Relaxed structures from a DFT study of a stack of amorphous Ta2O5 between TiN(001) electrodes

They can include metastable forms and reference structures, such as a clean host or a free molecule. Learned potentials proposed many of the starting structures, and made any amorphous part.

A periodic cell (N65O100Ta40Ti65), relaxed in r2SCAN:
270
Lattice="10.79 0 0 0 10.79 0 -0.1678 -0.109 26.7477" pbc="T T T"
Ti 10.099 0.86 0.039
N 1.408 1.346 0.017
N 3.064 3.814 0.024
Ti 5.125 4.252 0.031
N 0.579 5.48 0.043
Ti 2.71 5.837 0.015
Ti 8.465 9.276 0.039
N 10.502 9.64 0.001
Ti 5.967 0.06 0.08
N 8.04 0.49 0.069
Ti 7.638 2.573 0.074
N 7.203 4.662 0.061
N 4.715 6.298 0.077
Ti 6.699 6.654 0.073
Ti 0.148 7.556 0.064
Ti 4.259 8.411 0.096
Ti 1.786 10.124 0.084
N 3.873 10.471 0.124
Ti 9.693 3.021 2.029
Ti 8.876 7.114 2.025
N 10.11 0.923 2.115
N 3.47 1.753 2.11
Ti 5.555 2.145 2.104
N 7.618 2.573 2.136
N 0.987 3.415 2.085
N 5.135 4.231 2.115
Ti 7.214 4.642 2.142
N 9.286 5.069 2.109
Ti 0.57 5.484 2.11
N 2.64 5.89 2.111
N 6.785 6.729 2.09
N 0.156 7.56 2.124
Ti 2.227 7.97 2.103
Ti 6.351 8.821 2.056
N 8.449 9.211 2.084
Ti 10.517 9.636 2.118
N 1.801 10.055 2.136
N 5.962 0.089 2.157
Ti 8.041 0.507 2.165
Ti 1.403 1.342 2.152
Ti 3.051 3.817 2.152
Ti 4.705 6.298 2.151
N 4.291 8.39 2.159
Ti 3.873 10.484 2.17
Ti 10.11 0.916 4.249
N 1.394 1.336 4.236
N 5.548 2.159 4.245
Ti 7.631 2.579 4.22
N 9.698 2.999 4.203
Ti 0.967 3.405 4.229
N 3.052 3.823 4.225
Ti 5.128 4.238 4.24
N 7.212 4.658 4.214
Ti 2.639 5.901 4.247
N 4.714 6.319 4.236
Ti 6.788 6.744 4.203
N 8.868 7.144 4.197
Ti 0.135 7.571 4.195
N 2.222 7.975 4.235
N 6.381 8.804 4.233
Ti 8.45 9.211 4.207
Ti 1.797 10.048 4.225
Ti 5.968 0.083 4.271
N 8.037 0.5 4.253
Ti 3.477 1.754 4.267
Ti 9.29 5.073 4.269
N 0.564 5.491 4.253
Ti 4.316 8.391 4.257
N 10.519 9.631 4.271
N 3.885 10.465 4.283
Ti 8.041 0.493 6.345
Ti 1.391 1.329 6.319
Ti 3.03 3.824 6.302
N 5.125 4.25 6.317
Ti 7.22 4.669 6.284
N 9.276 5.078 6.341
Ti 4.716 6.351 6.332
Ti 8.853 7.15 6.35
N 0.148 7.559 6.348
N 1.808 10.048 6.339
N 5.973 0.08 6.389
N 10.111 0.917 6.382
N 3.468 1.757 6.36
Ti 5.574 2.151 6.395
N 7.633 2.582 6.353
Ti 9.685 3.003 6.354
N 0.966 3.412 6.362
Ti 0.549 5.506 6.402
N 2.641 5.904 6.36
N 6.789 6.742 6.356
Ti 2.222 7.975 6.355
N 4.305 8.392 6.403
Ti 6.393 8.818 6.378
N 8.451 9.214 6.385
Ti 3.892 10.457 6.402
Ti 10.528 9.604 6.453
Ti 5.132 4.337 8.332
N 7.204 4.658 8.315
N 1.398 1.348 8.42
Ti 3.366 1.873 8.408
Ti 7.704 2.649 8.431
N 3.027 3.839 8.376
Ti 9.215 5.069 8.391
Ti 2.676 5.88 8.413
N 8.853 7.135 8.438
N 2.234 7.96 8.424
Ti 1.785 10.034 8.426
Ti 6.122 0.057 8.471
N 8.059 0.525 8.483
Ti 10.09 0.979 8.477
N 5.569 2.199 8.476
N 9.701 3.002 8.469
Ti 0.948 3.346 8.457
N 4.699 6.316 8.468
Ti 6.771 6.727 8.506
Ti 0.168 7.538 8.482
Ti 4.322 8.297 8.52
N 6.389 8.791 8.501
N 10.501 9.634 8.501
N 3.897 10.485 8.523
N 0.564 5.455 8.578
Ti 8.412 9.155 8.556
O 3.61 1.724 10.439
O 4.845 4.091 10.358
O 6.698 6.19 10.441
O 5.835 0.308 10.506
Ta 5.696 2.274 10.536
O 9.34 5.103 10.521
O 1.812 10.021 10.512
Ta 3.675 10.559 10.522
O 0.25 7.507 10.599
Ta 10.662 9.487 10.56
O 10.395 0.798 10.664
O 7.373 3.201 10.658
O 0.863 3.433 10.659
Ta 0.511 5.569 10.681
O 2.52 5.662 10.729
O 4.279 8.696 10.688
O 8.666 9.218 10.693
Ta 7.719 5.215 11.572
Ta 4.069 5.087 11.742
Ta 0.429 2.028 11.902
O 8.221 6.976 12.342
O 5.424 2.046 12.44
O 4.536 6.743 12.374
O 4.278 10.569 12.527
O 6.031 4.636 12.606
O 0.166 5.3 12.603
O 10.323 9.332 12.576
O 1.472 0.666 12.66
Ta 8.313 8.807 12.662
Ta 4.292 8.58 12.765
O 6.347 9.188 12.767
O 9.732 2.51 12.941
O 2.42 8.793 12.969
O 8.012 0.156 13.132
O 3.383 4.073 13.085
Ta 6.056 0.47 13.238
O 8.365 4.566 13.543
O 1.222 3.149 13.602
Ta 1.084 9.91 13.872
Ta 10.387 4.245 14.069
O 7.09 2.219 14.256
Ta 6.594 4.179 14.429
O 8.677 8.526 14.527
O 10.368 0.251 14.566
O 4.462 8.196 14.617
Ta 8.797 1.221 14.693
Ta 2.701 3.822 14.915
O 6.101 6.011 14.886
O 0.514 8.404 14.944
O 5.515 0.065 14.955
O 9.963 5.931 15.052
O 4.904 3.611 15.269
O 3.345 5.617 15.338
O 2.107 10.523 15.334
O 9.494 2.921 15.501
O 0.935 4.254 15.669
Ta 9.84 7.596 15.756
O 2.879 2.195 15.855
Ta 4.687 6.838 15.915
O 7.884 0.269 15.983
O 7.165 4.153 16.419
O 8.115 7.364 16.848
Ta 6.07 10.594 16.824
Ta 2.162 0.775 16.941
O 0.504 1.594 16.948
O 5.444 8.73 16.975
O 5.785 1.702 17.207
Ta 10.364 3.347 17.317
Ta 5.519 3.51 17.328
O 3.336 7.348 17.288
O 5.664 5.852 17.432
O 9.274 4.949 17.531
O -0.054 7.763 17.531
O 4.088 10.697 17.463
Ta 7.612 5.856 17.712
O 3.684 3.848 17.767
O 1.874 9.746 17.894
Ta 3.674 8.888 18.228
O 1.004 4.045 18.276
O 10.072 10.229 18.442
O 7.221 10.443 18.359
O 9.511 2.635 18.796
O 2.329 1.564 18.856
Ta 0.446 8.779 19.035
O 6.096 3.691 19.11
Ta 2.567 3.735 19.293
O 7.793 6.389 19.523
O 2.427 8.174 19.727
O 4.963 8.911 19.652
Ta 8.591 10.332 19.662
O 2.736 5.408 19.992
O 9.416 8.557 19.995
O 0.361 7.075 20.276
O 6.022 1.053 20.381
O 1.034 10.36 20.364
O 3.841 2.817 20.503
O 9.739 4.82 20.532
Ta 2.121 0.96 20.721
O 9.224 0.96 20.721
Ta 9.291 6.625 20.71
Ta 9.421 2.902 20.78
O 1.213 2.951 20.802
O 7.362 9.576 20.937
Ta 5.722 2.883 20.956
Ta 5.534 10.08 21.004
O 3.66 0.033 21.118
O 7.676 3.155 21.128
Ta 2.174 6.847 21.239
O 5.602 4.524 22.072
O 3.819 6.507 22.117
O 1.113 5.425 22.229
O 8.881 6.821 22.488
O 1.505 1.326 22.616
O 9.991 2.99 22.64
O 5.511 1.971 22.684
O 1.847 8.063 22.679
O 5.45 9.238 22.676
O 10.345 9.817 22.744
Ta 1.353 3.648 22.79
O 3.117 3.912 23.035
Ta 4.638 5.351 23.435
Ta 0.466 0.116 23.72
O 5.852 6.692 24.195
Ta 5.389 1.915 24.546
Ta 9.03 6.95 24.488
O 7.875 8.54 24.466
Ta 5.901 8.768 24.486
Ta 9.335 3.023 24.626
O 0.678 3.418 24.606
O 9.021 4.999 24.578
O 2.838 6.04 24.648
Ta 2.118 7.809 24.572
O 9.927 1.052 24.704
O 7.497 2.478 24.687
O 5.106 3.95 24.75
O 0.059 7.393 24.669
O 5.858 -0.032 24.767
O 3.577 1.596 24.782
O 3.964 8.46 24.762
O 1.612 9.813 24.766
N 8.685 7.042 26.606
N 6.167 8.662 26.636
Ti 3.258 1.615 26.685
N 5.399 2.032 26.733
N 9.539 2.896 26.668
Ti 0.899 3.344 26.712
Ti 9.097 4.972 26.723
N 2.047 7.859 26.708
